Relaxed structures from a DFT study of Ga on Si's site at the quadruple Shockley stacking fault (4,4) on (0001) in SiC (P63mc); 4H polytype

They can include metastable forms, forms that only their symmetry keeps from distorting, and reference structures, such as a clean host or a free molecule. Many lattices were held, and may come from another functional. Learned potentials proposed many of the starting structures, and made any amorphous part.

A periodic cell with the fault and a point defect at one site (144 C, 1 Ga and 143 Si atoms, charge -1), relaxed in r2SCAN:
288
Lattice="9.2277 -5.3276 0 0 10.6552 0 0 0 30.1986" pbc="T T T"
Si 4.614 -2.664 0.009
Si 7.69 -2.664 0.008
Si 0 0 0.008
Si 3.076 0 0.008
Si 6.152 0 0.008
Si 1.538 2.664 0.008
Si 4.614 2.664 0.008
Si 7.69 2.664 0.009
Si 0 5.328 0.008
Si 3.076 5.328 0.008
Si 6.152 5.328 0.009
Si 1.538 7.991 0.008
C 4.614 -2.664 1.9
C 7.69 -2.664 1.9
C 0 0 1.899
C 3.076 0 1.899
C 6.152 0 1.899
C 1.538 2.664 1.9
C 4.614 2.664 1.9
C 7.69 2.664 1.9
C 0 5.328 1.9
C 3.076 5.328 1.899
C 6.152 5.328 1.9
C 1.538 7.991 1.899
Si 6.152 -3.552 2.527
Si 1.538 -0.888 2.526
Si 4.614 -0.888 2.527
Si 7.69 -0.888 2.527
Si 0 1.776 2.527
Si 3.076 1.776 2.527
Si 6.152 1.776 2.527
Si 1.539 4.44 2.527
Si 4.614 4.44 2.527
Si 7.69 4.44 2.527
Si 0 7.103 2.527
Si 3.076 7.103 2.527
C 6.152 -3.552 4.41
C 1.538 -0.888 4.409
C 4.614 -0.888 4.409
C 7.69 -0.888 4.41
C 0 1.776 4.409
C 3.076 1.776 4.409
C 6.152 1.775 4.409
C 1.539 4.44 4.409
C 4.614 4.44 4.409
C 7.69 4.439 4.41
C 0 7.103 4.41
C 3.076 7.103 4.41
Si 7.69 -4.44 5.046
Si 3.076 -1.775 5.045
Si 6.152 -1.776 5.046
Si 1.538 0.888 5.046
Si 4.614 0.888 5.046
Si 7.69 0.888 5.046
Si 0.001 3.551 5.045
Si 3.076 3.551 5.046
Si 6.152 3.551 5.045
Si 1.538 6.215 5.046
Si 4.614 6.215 5.046
Si 0 8.879 5.046
C 7.69 -4.44 6.933
C 3.076 -1.775 6.931
C 6.152 -1.776 6.933
C 1.539 0.888 6.933
C 4.614 0.888 6.933
C 7.69 0.888 6.933
C 0.001 3.551 6.931
C 3.076 3.551 6.933
C 6.151 3.551 6.931
C 1.538 6.216 6.933
C 4.614 6.215 6.933
C 0 8.879 6.933
Si 6.152 -3.552 7.565
Si 1.538 -0.888 7.565
Si 4.614 -0.888 7.565
Si 7.692 -0.889 7.563
Si 0.001 1.776 7.565
Si 3.076 1.776 7.566
Si 6.152 1.776 7.565
Si 1.538 4.439 7.565
Si 4.614 4.439 7.565
Si 7.688 4.438 7.563
Si 0 7.103 7.565
Si 3.076 7.105 7.563
C 6.152 -3.552 9.446
C 1.538 -0.887 9.444
C 4.614 -0.887 9.444
C 7.694 -0.891 9.44
C 0.001 1.775 9.444
C 3.076 1.775 9.445
C 6.152 1.775 9.444
C 1.539 4.439 9.444
C 4.613 4.439 9.444
C 7.686 4.437 9.441
C 0 7.103 9.446
C 3.076 7.108 9.44
Si 4.614 -2.662 10.079
Si 7.693 -2.665 10.079
Si 3.076 0.001 10.083
Si 6.157 -0.003 10.074
Si 1.539 2.663 10.084
Si 4.613 2.663 10.083
Si 7.688 2.662 10.079
Si 0.003 5.326 10.079
Si 3.076 5.333 10.074
Si 6.15 5.326 10.079
Si 9.223 5.325 10.074
Si 1.538 7.994 10.079
C 6.163 -0.006 11.944
C 3.076 5.339 11.944
C 9.217 5.321 11.944
C 4.615 -2.66 11.96
C 7.693 -2.667 11.96
C 3.076 0.002 11.961
C 1.54 2.662 11.961
C 4.612 2.662 11.961
C 7.687 2.661 11.96
C 0.004 5.326 11.96
C 6.148 5.326 11.96
C 1.537 7.995 11.96
Si 3.076 -1.77 12.594
Si 6.157 -1.776 12.591
Si 1.525 0.88 12.597
Si 4.627 0.88 12.597
Si 7.692 0.883 12.591
Si 0.006 3.548 12.594
Si 6.146 3.548 12.594
Si 3.076 3.566 12.596
Si 9.223 3.552 12.591
Si 1.541 6.219 12.591
Si 4.611 6.22 12.591
Si 7.688 6.211 12.591
C 1.448 0.835 14.439
C 4.704 0.836 14.438
C 3.076 3.655 14.439
C 3.076 -1.77 14.477
C 6.165 -1.789 14.475
C 7.708 0.883 14.475
C 0.006 3.548 14.477
C 6.147 3.548 14.477
C 9.215 3.538 14.476
C 1.534 6.233 14.476
C 4.619 6.233 14.475
C 7.672 6.21 14.475
Si 6.152 -3.552 15.102
Si 9.224 -3.568 15.096
Si 4.629 -0.884 15.096
Si 7.697 -0.892 15.102
Ga 3.076 1.775 15.107
Si 6.156 1.76 15.096
Si 7.683 4.435 15.102
Si 1.55 4.45 15.096
Si 4.602 4.45 15.096
Si 0 7.103 15.102
Si 3.076 7.111 15.102
Si 1.522 9.771 15.096
C 6.152 -3.552 17.001
C 1.536 -0.886 16.999
C 4.616 -0.886 16.999
C 7.691 -0.889 17
C 0.001 1.773 16.999
C 6.151 1.773 16.999
C 1.541 4.44 16.999
C 4.611 4.44 16.999
C 7.688 4.438 17
C 0 7.103 17.001
C 3.076 7.104 17
C 3.076 1.776 17.112
Si 7.692 -4.44 17.618
Si 3.076 -1.771 17.614
Si 6.15 -1.774 17.618
Si 1.546 0.892 17.634
Si 4.606 0.892 17.634
Si 7.688 0.888 17.618
Si 0.004 3.549 17.614
Si 3.076 3.543 17.634
Si 6.147 3.549 17.614
Si 1.539 6.213 17.618
Si 4.613 6.213 17.618
Si 0.001 8.881 17.618
C 3.076 -1.774 19.512
C 6.154 -1.776 19.514
C 1.528 0.882 19.532
C 4.624 0.882 19.532
C 7.691 0.886 19.514
C 0.002 3.55 19.512
C 3.076 3.563 19.532
C 6.151 3.551 19.512
C 9.226 3.551 19.514
C 1.539 6.217 19.514
C 4.613 6.217 19.514
C 7.689 6.214 19.514
Si 4.614 -2.662 20.133
Si 7.691 -2.665 20.133
Si 3.076 0.001 20.138
Si 6.155 -0.002 20.142
Si 1.539 2.663 20.138
Si 4.613 2.663 20.138
Si 7.689 2.662 20.133
Si 0.002 5.326 20.133
Si 3.076 5.331 20.142
Si 6.15 5.326 20.133
Si 9.225 5.325 20.142
Si 1.538 7.993 20.133
C 4.614 -2.663 22.028
C 7.691 -2.665 22.029
C 3.076 -0.001 22.033
C 6.156 -0.003 22.035
C 1.537 2.664 22.033
C 4.615 2.664 22.033
C 7.689 2.663 22.029
C 0.001 5.327 22.029
C 3.076 5.332 22.035
C 6.151 5.327 22.029
C 9.224 5.325 22.035
C 1.538 7.992 22.029
Si 6.152 -3.552 22.649
Si 0 7.103 22.649
Si 1.537 -0.888 22.652
Si 4.615 -0.888 22.652
Si 7.692 -0.89 22.652
Si 0 1.775 22.652
Si 3.076 1.776 22.652
Si 6.152 1.775 22.652
Si 1.539 4.44 22.652
Si 4.613 4.44 22.652
Si 7.688 4.438 22.652
Si 3.076 7.106 22.652
C 6.152 -3.552 24.542
C 1.538 -0.888 24.544
C 4.615 -0.888 24.544
C 7.692 -0.889 24.544
C 0 1.775 24.544
C 3.076 1.776 24.544
C 6.153 1.775 24.544
C 1.538 4.44 24.544
C 4.614 4.44 24.544
C 7.688 4.438 24.544
C 0 7.104 24.542
C 3.076 7.105 24.544
Si 7.69 -4.44 25.17
Si 3.076 -1.775 25.171
Si 6.153 -1.776 25.17
Si 1.538 0.888 25.171
Si 4.614 0.888 25.171
Si 7.691 0.887 25.17
Si 0.001 3.551 25.171
Si 3.076 3.552 25.171
Si 6.151 3.551 25.171
Si 1.538 6.216 25.17
Si 4.614 6.216 25.17
Si 0 8.879 25.17
C 7.69 -4.44 27.066
C 3.076 -1.775 27.066
C 6.153 -1.776 27.066
C 1.538 0.888 27.066
C 4.614 0.888 27.066
C 7.69 0.888 27.066
C 0.001 3.551 27.066
C 3.076 3.552 27.066
C 6.152 3.551 27.066
C 1.538 6.216 27.065
C 4.614 6.216 27.065
C 0 8.879 27.066
Si 6.152 -3.552 27.688
Si 1.538 -0.888 27.688
Si 4.614 -0.888 27.688
Si 7.69 -0.888 27.688
Si 0 1.776 27.688
Si 3.076 1.776 27.688
Si 6.152 1.776 27.688
Si 1.538 4.44 27.688
Si 4.614 4.44 27.688
Si 7.69 4.439 27.688
Si 0 7.103 27.688
Si 3.076 7.104 27.688
C 6.152 -3.552 29.575
C 1.538 -0.888 29.575
C 4.614 -0.888 29.575
C 7.69 -0.888 29.575
C 0 1.776 29.575
C 3.076 1.776 29.575
C 6.152 1.776 29.575
C 1.538 4.44 29.575
C 4.614 4.44 29.575
C 7.69 4.44 29.575
C 0 7.104 29.575
C 3.076 7.104 29.575

A periodic cell with the fault and a point defect at one site (144 C, 1 Ga and 143 Si atoms, charge -1), relaxed in r2SCAN:
288
Lattice="9.2277 -5.3276 0 0 10.6552 0 0 0 30.1986" pbc="T T T"
Si 4.615 -2.665 0.008
Si 7.69 -2.665 0.007
Si 0.001 -0.001 0.007
Si 3.077 -0.001 0.007
Si 6.152 -0.001 0.008
Si 1.539 2.663 0.007
Si 4.614 2.663 0.007
Si 7.69 2.663 0.008
Si 0.001 5.327 0.008
Si 3.076 5.327 0.008
Si 6.152 5.327 0.008
Si 1.539 7.991 0.007
C 4.614 -2.664 1.901
C 7.69 -2.664 1.9
C 0 -0.001 1.9
C 3.076 -0.001 1.9
C 6.152 -0.001 1.901
C 1.538 2.663 1.9
C 4.614 2.663 1.901
C 7.69 2.663 1.901
C 0 5.327 1.901
C 3.076 5.327 1.901
C 6.152 5.327 1.901
C 1.539 7.991 1.9
Si 6.152 -3.552 2.525
Si 1.538 -0.889 2.525
Si 4.614 -0.889 2.525
Si 7.69 -0.889 2.526
Si 0.001 1.775 2.525
Si 3.076 1.775 2.525
Si 6.152 1.775 2.525
Si 1.539 4.439 2.525
Si 4.614 4.439 2.525
Si 7.69 4.439 2.525
Si 0.001 7.103 2.525
Si 3.076 7.103 2.525
C 6.152 -3.553 4.41
C 1.538 -0.889 4.41
C 4.614 -0.889 4.41
C 7.69 -0.889 4.41
C 0.001 1.775 4.41
C 3.076 1.775 4.41
C 6.152 1.775 4.41
C 1.539 4.439 4.41
C 4.614 4.439 4.41
C 7.69 4.439 4.41
C 0.001 7.103 4.41
C 3.076 7.103 4.41
Si 7.69 -4.44 5.044
Si 3.076 -1.777 5.044
Si 6.152 -1.777 5.044
Si 1.538 0.887 5.044
Si 4.614 0.887 5.044
Si 7.69 0.887 5.044
Si 0.001 3.551 5.044
Si 3.076 3.551 5.044
Si 6.152 3.551 5.044
Si 1.538 6.215 5.044
Si 4.614 6.215 5.044
Si 0.001 8.879 5.044
C 7.69 -4.44 6.933
C 3.076 -1.776 6.933
C 6.152 -1.777 6.933
C 1.538 0.887 6.933
C 4.614 0.887 6.933
C 7.69 0.887 6.933
C 0.001 3.551 6.933
C 3.076 3.551 6.933
C 6.153 3.551 6.933
C 1.538 6.215 6.933
C 4.614 6.215 6.933
C 0.001 8.879 6.933
Si 6.152 -3.553 7.562
Si 1.538 -0.889 7.563
Si 4.614 -0.889 7.563
Si 7.69 -0.889 7.562
Si 0.001 1.775 7.563
Si 3.076 1.775 7.563
Si 6.152 1.775 7.562
Si 1.538 4.438 7.563
Si 4.614 4.439 7.562
Si 7.691 4.439 7.563
Si 0 7.103 7.562
Si 3.076 7.103 7.562
C 6.153 -3.553 9.443
C 1.538 -0.889 9.444
C 4.614 -0.889 9.444
C 7.691 -0.889 9.443
C 0.001 1.775 9.444
C 3.076 1.775 9.444
C 6.152 1.775 9.443
C 1.539 4.438 9.444
C 4.614 4.439 9.443
C 7.69 4.439 9.444
C 0 7.103 9.443
C 3.076 7.103 9.443
Si 4.615 -2.665 10.076
Si 7.69 -2.665 10.077
Si 0.001 -0.001 10.079
Si 3.076 -0.001 10.079
Si 6.153 -0.002 10.076
Si 1.538 2.662 10.079
Si 4.614 2.663 10.077
Si 7.689 2.663 10.076
Si 0.001 5.327 10.076
Si 3.076 5.327 10.076
Si 6.152 5.326 10.076
Si 1.538 7.991 10.077
C 4.616 -2.665 11.955
C 7.691 -2.665 11.957
C 0.001 -0.001 11.959
C 3.076 -0.001 11.959
C 6.154 -0.002 11.955
C 1.538 2.662 11.959
C 4.614 2.663 11.957
C 7.688 2.662 11.955
C 0.001 5.328 11.955
C 3.076 5.329 11.955
C 6.151 5.325 11.955
C 1.538 7.991 11.957
Si 3.079 -1.778 12.589
Si 6.153 -1.777 12.591
Si 1.538 0.887 12.603
Si 4.616 0.885 12.589
Si 7.69 0.887 12.589
Si 9.226 3.55 12.589
Si 0.001 3.553 12.589
Si 3.076 3.553 12.589
Si 6.151 3.55 12.591
Si 1.538 6.216 12.591
Si 4.614 6.215 12.589
Si 7.688 6.213 12.589
C 6.153 -1.777 14.472
C 1.538 0.887 14.482
C 4.62 0.885 14.463
C 7.69 0.887 14.469
C 9.223 3.547 14.463
C 0 3.557 14.463
C 3.077 3.557 14.463
C 6.152 3.55 14.472
C 1.538 6.215 14.472
C 4.614 6.215 14.469
C 7.685 6.212 14.463
C 3.081 8.875 14.463
Si 9.217 -3.546 15.114
Si 4.612 -0.888 15.106
Si 7.691 -0.887 15.11
Si 3.088 1.781 15.114
Si 6.153 1.774 15.11
Si 9.227 1.774 15.11
Si 1.538 4.436 15.106
Si 4.614 4.44 15.11
Si 7.692 4.44 15.107
Si 3.078 7.102 15.11
Si 6.151 7.102 15.11
Si 1.538 9.753 15.114
C 9.138 -3.5 16.961
C 4.61 -0.886 16.997
C 7.679 -0.875 17
C 3.167 1.827 16.962
C 6.169 1.778 17
C 9.222 1.759 17
C 1.538 4.434 16.996
C 7.694 4.441 16.997
C 4.625 4.452 17
C 3.083 7.086 17
C 6.135 7.105 17
C 1.538 9.662 16.961
Si 7.687 -4.428 17.613
Si 6.147 -1.774 17.618
Si 9.215 -1.78 17.613
Ga 1.538 0.887 17.633
Si 4.617 0.9 17.613
Si 7.69 0.887 17.623
Si 3.089 3.547 17.613
Si 6.157 3.554 17.618
Si 1.538 6.208 17.618
Si 4.614 6.215 17.622
Si 0.01 8.869 17.613
Si 3.067 8.869 17.613
C 7.691 -4.441 19.512
C 3.076 -1.776 19.512
C 6.152 -1.776 19.512
C 4.613 0.886 19.512
C 7.69 0.887 19.515
C 0.001 3.55 19.512
C 3.075 3.55 19.512
C 6.153 3.551 19.512
C 1.538 6.214 19.512
C 4.614 6.215 19.515
C 0 8.879 19.512
C 1.538 0.887 19.631
Si 4.612 -2.662 20.133
Si 7.693 -2.666 20.131
Si 0.008 0.003 20.15
Si 3.069 0.003 20.15
Si 6.149 0 20.133
Si 1.538 2.654 20.15
Si 4.612 2.661 20.131
Si 7.693 2.665 20.133
Si 0.001 5.323 20.133
Si 3.076 5.323 20.133
Si 6.155 5.328 20.133
Si 1.538 7.994 20.131
C 4.616 -2.665 22.029
C 7.691 -2.665 22.028
C 3.087 -0.007 22.048
C 6.153 -0.002 22.03
C 1.538 2.675 22.048
C 4.614 2.662 22.028
C 7.689 2.663 22.03
C 0.001 5.328 22.029
C 3.076 5.328 22.03
C 6.151 5.325 22.03
C 9.218 5.32 22.047
C 1.538 7.991 22.028
Si 7.692 -0.89 22.648
Si 6.151 1.774 22.648
Si 4.613 4.438 22.648
Si 0 7.104 22.648
Si 3.077 7.104 22.648
Si 6.153 7.102 22.648
Si 1.538 -0.888 22.653
Si 4.618 -0.891 22.657
Si 0.002 1.774 22.653
Si 3.075 1.774 22.653
Si 1.538 4.442 22.657
Si 7.687 4.437 22.657
C 6.153 -3.553 24.543
C 4.619 -0.891 24.549
C 7.691 -0.889 24.543
C 0 1.776 24.547
C 3.077 1.775 24.547
C 6.152 1.774 24.543
C 1.539 4.444 24.549
C 4.614 4.439 24.543
C 7.686 4.436 24.549
C 0 7.104 24.543
C 3.077 7.104 24.543
C 1.539 9.765 24.547
Si 3.078 -1.777 25.171
Si 6.155 -1.778 25.171
Si 1.538 0.887 25.17
Si 4.615 0.886 25.171
Si 7.691 0.887 25.168
Si 6.15 3.549 25.171
Si 0.001 3.552 25.171
Si 3.076 3.552 25.171
Si 1.539 6.217 25.171
Si 4.614 6.215 25.168
Si 7.69 6.214 25.171
Si 0 8.879 25.171
C 3.077 -1.777 27.068
C 6.154 -1.777 27.068
C 1.539 0.887 27.068
C 4.615 0.887 27.068
C 7.69 0.887 27.066
C 0.001 3.551 27.068
C 3.076 3.552 27.068
C 6.151 3.55 27.068
C 1.539 6.217 27.068
C 4.614 6.215 27.066
C 7.69 6.214 27.068
C 0 8.878 27.068
Si 6.153 -3.553 27.688
Si 1.539 -0.889 27.687
Si 4.615 -0.889 27.687
Si 7.691 -0.889 27.688
Si 0 1.775 27.687
Si 3.077 1.775 27.687
Si 6.152 1.775 27.688
Si 1.538 4.44 27.687
Si 4.614 4.439 27.688
Si 7.69 4.438 27.687
Si 0 7.103 27.688
Si 3.077 7.103 27.688
C 6.152 -3.553 29.577
C 1.539 -0.889 29.576
C 4.615 -0.889 29.576
C 7.69 -0.888 29.577
C 0.001 1.775 29.576
C 3.076 1.775 29.576
C 6.153 1.775 29.577
C 1.539 4.439 29.576
C 4.614 4.439 29.577
C 7.69 4.439 29.576
C 0 7.103 29.577
C 3.077 7.103 29.577

A periodic cell with the fault and a point defect at one site (144 C, 1 Ga and 143 Si atoms, charge -1), relaxed in r2SCAN:
288
Lattice="9.2277 -5.3276 0 0 10.6552 0 0 0 30.1986" pbc="T T T"
Si 4.614 -2.664 0.009
Si 7.69 -2.664 0.009
Si 0 0 0.009
Si 3.076 0 0.009
Si 6.152 0 0.008
Si 1.538 2.664 0.009
Si 4.614 2.663 0.009
Si 7.69 2.664 0.009
Si 0 5.327 0.009
Si 3.076 5.327 0.008
Si 6.152 5.327 0.009
Si 1.538 7.991 0.009
C 4.614 -2.664 1.898
C 7.69 -2.664 1.898
C 0 0 1.898
C 3.076 0 1.898
C 6.152 0 1.897
C 1.538 2.664 1.898
C 4.614 2.663 1.898
C 7.69 2.664 1.897
C 0 5.327 1.898
C 3.076 5.327 1.897
C 6.152 5.327 1.897
C 1.538 7.991 1.898
Si 6.152 -3.552 2.527
Si 1.538 -0.888 2.527
Si 4.614 -0.888 2.527
Si 7.69 -0.888 2.527
Si 0 1.775 2.527
Si 3.076 1.775 2.527
Si 6.152 1.775 2.527
Si 1.538 4.44 2.527
Si 4.614 4.44 2.526
Si 7.69 4.439 2.527
Si 0 7.103 2.527
Si 3.076 7.103 2.527
C 6.152 -3.553 4.407
C 1.538 -0.888 4.408
C 4.614 -0.888 4.408
C 7.69 -0.888 4.407
C 0 1.776 4.408
C 3.076 1.775 4.408
C 6.152 1.775 4.407
C 1.538 4.44 4.408
C 4.613 4.44 4.407
C 7.689 4.439 4.408
C -0.001 7.104 4.407
C 3.077 7.104 4.407
Si 7.69 -4.44 5.046
Si 3.076 -1.776 5.046
Si 6.153 -1.777 5.044
Si 1.538 0.888 5.047
Si 4.614 0.888 5.046
Si 7.69 0.888 5.046
Si 0 3.551 5.046
Si 3.076 3.551 5.046
Si 6.15 3.55 5.044
Si 1.538 6.217 5.044
Si 4.614 6.215 5.046
Si 0 8.879 5.046
C 7.69 -4.441 6.931
C 3.076 -1.775 6.931
C 6.156 -1.778 6.928
C 1.538 0.888 6.933
C 4.613 0.887 6.931
C 7.69 0.888 6.933
C 6.148 3.549 6.928
C 0.001 3.551 6.931
C 3.075 3.551 6.931
C 1.538 6.22 6.928
C 4.614 6.215 6.933
C 0 8.88 6.931
Si 6.154 -3.553 7.565
Si 1.538 -0.887 7.569
Si 4.619 -0.891 7.56
Si 7.692 -0.889 7.565
Si 0.001 1.775 7.569
Si 3.075 1.775 7.569
Si 6.15 1.774 7.565
Si 1.538 4.445 7.56
Si 4.612 4.438 7.565
Si 7.685 4.436 7.56
Si 0 7.106 7.565
Si 3.076 7.106 7.565
C 1.538 -0.886 9.447
C 4.625 -0.895 9.429
C 7.694 -0.889 9.445
C 0.002 1.774 9.447
C 3.074 1.775 9.447
C 6.149 1.772 9.445
C 9.227 1.78 9.445
C 4.61 4.438 9.445
C 7.679 4.433 9.429
C 1.538 4.452 9.429
C 3.077 7.107 9.445
C 6.155 7.1 9.445
Si 4.619 -2.664 10.077
Si 7.695 -2.667 10.08
Si 3.089 -0.008 10.082
Si 6.154 -0.005 10.077
Si 1.538 2.679 10.082
Si 4.608 2.66 10.08
Si 7.685 2.664 10.078
Si 0.003 5.332 10.077
Si 3.073 5.332 10.077
Si 6.149 5.323 10.077
Si 9.214 5.32 10.082
Si 1.538 7.998 10.08
C 3.166 -0.052 11.925
C 1.538 2.767 11.925
C 9.138 5.275 11.925
C 7.695 -2.667 11.963
C 6.169 -0.005 11.963
C 9.223 0.017 11.963
C 4.609 2.661 11.964
C 7.677 2.651 11.963
C 3.08 5.344 11.963
C 6.135 5.323 11.963
C 1.538 7.997 11.963
C 4.626 7.979 11.963
Si 3.09 -1.772 12.578
Si 6.158 -1.78 12.585
Ga 1.538 0.887 12.586
Si 4.618 0.873 12.578
Si 7.69 0.888 12.585
Si 6.145 3.548 12.585
Si 0.011 3.562 12.578
Si 3.065 3.562 12.578
Si 9.213 3.555 12.578
Si 1.538 6.223 12.585
Si 4.614 6.215 12.585
Si 7.686 6.201 12.578
C 7.691 -4.44 14.476
C 3.075 -1.775 14.477
C 6.152 -1.776 14.477
C 4.613 0.888 14.476
C 7.69 0.888 14.477
C 0.001 3.551 14.476
C 3.075 3.551 14.477
C 6.151 3.551 14.477
C 1.538 6.216 14.477
C 4.614 6.215 14.477
C 0 8.88 14.476
C 1.538 0.888 14.59
Si 6.155 -3.554 15.101
Si 1.538 -0.879 15.116
Si 4.611 -0.887 15.102
Si 7.693 -0.89 15.101
Si 0.008 1.771 15.116
Si 3.068 1.771 15.116
Si 6.149 1.774 15.101
Si 1.538 4.436 15.102
Si 4.611 4.438 15.101
Si 7.692 4.441 15.102
Si 0 7.107 15.101
Si 3.076 7.107 15.101
C 6.151 -3.552 17.002
C 9.217 -3.546 17.019
C 4.613 -0.887 17.004
C 7.689 -0.887 17.002
C 3.086 1.782 17.019
C 6.153 1.776 17.002
C 1.538 4.438 17.004
C 4.615 4.44 17.002
C 7.691 4.44 17.004
C 0 7.102 17.002
C 3.076 7.102 17.002
C 1.538 9.755 17.019
Si 7.688 -4.438 17.625
Si 6.151 -1.776 17.62
Si 9.225 -1.776 17.625
Si 1.538 0.887 17.617
Si 4.615 0.889 17.625
Si 7.69 0.888 17.619
Si 3.078 3.552 17.625
Si 6.153 3.552 17.62
Si 1.538 6.214 17.62
Si 4.614 6.215 17.619
Si 0.001 8.877 17.625
Si 3.075 8.877 17.625
C 3.078 -1.777 19.519
C 6.153 -1.777 19.514
C 1.538 0.888 19.515
C 4.616 0.886 19.519
C 7.69 0.888 19.514
C 9.225 3.55 19.518
C 0 3.554 19.518
C 3.076 3.554 19.519
C 6.151 3.551 19.515
C 1.538 6.216 19.514
C 4.614 6.215 19.514
C 7.687 6.214 19.518
Si 4.615 -2.665 20.137
Si 7.69 -2.665 20.137
Si 0 0 20.136
Si 3.076 0 20.137
Si 6.153 -0.001 20.138
Si 1.538 2.663 20.137
Si 4.613 2.663 20.137
Si 7.689 2.663 20.137
Si 0 5.328 20.137
Si 3.076 5.329 20.137
Si 6.151 5.327 20.137
Si 1.538 7.992 20.137
C 4.615 -2.665 22.03
C 7.69 -2.664 22.03
C 0 -0.001 22.029
C 3.076 0 22.03
C 6.153 -0.001 22.03
C 1.538 2.664 22.03
C 4.614 2.663 22.03
C 7.689 2.663 22.03
C 0 5.328 22.03
C 3.075 5.328 22.03
C 6.151 5.327 22.03
C 1.538 7.991 22.03
Si 6.152 -3.553 22.652
Si 1.538 -0.888 22.652
Si 4.614 -0.888 22.652
Si 7.69 -0.889 22.652
Si 0 1.775 22.652
Si 3.075 1.775 22.652
Si 6.151 1.775 22.652
Si 1.538 4.44 22.652
Si 4.613 4.439 22.652
Si 7.689 4.439 22.651
Si 0 7.104 22.652
Si 3.076 7.104 22.652
C 6.152 -3.553 24.542
C 1.538 -0.888 24.541
C 4.614 -0.888 24.541
C 7.69 -0.889 24.542
C 0 1.775 24.541
C 3.076 1.776 24.541
C 6.152 1.775 24.542
C 1.538 4.44 24.542
C 4.613 4.439 24.542
C 7.689 4.439 24.541
C 0 7.103 24.542
C 3.076 7.103 24.542
Si 7.69 -4.44 25.171
Si 3.076 -1.776 25.171
Si 6.152 -1.776 25.171
Si 1.538 0.888 25.171
Si 4.614 0.888 25.171
Si 7.69 0.887 25.171
Si 0 3.551 25.171
Si 3.076 3.551 25.171
Si 6.151 3.551 25.171
Si 1.538 6.215 25.171
Si 4.614 6.215 25.171
Si 0 8.879 25.171
C 7.69 -4.44 27.064
C 3.076 -1.776 27.064
C 6.152 -1.776 27.064
C 1.538 0.888 27.064
C 4.614 0.888 27.064
C 7.689 0.888 27.064
C 0 3.551 27.064
C 3.076 3.552 27.064
C 6.152 3.551 27.064
C 1.538 6.215 27.064
C 4.614 6.215 27.064
C 0 8.879 27.064
Si 6.152 -3.552 27.688
Si 1.538 -0.888 27.688
Si 4.614 -0.888 27.688
Si 7.69 -0.888 27.689
Si 0 1.775 27.689
Si 3.076 1.776 27.689
Si 6.152 1.776 27.689
Si 1.538 4.439 27.688
Si 4.614 4.439 27.689
Si 7.69 4.439 27.688
Si 0 7.103 27.688
Si 3.076 7.103 27.688
C 6.152 -3.552 29.573
C 1.538 -0.888 29.573
C 4.614 -0.888 29.573
C 7.69 -0.888 29.573
C 0 1.776 29.573
C 3.076 1.775 29.573
C 6.152 1.776 29.573
C 1.538 4.439 29.573
C 4.614 4.439 29.573
C 7.69 4.439 29.573
C 0 7.103 29.573
C 3.076 7.103 29.573
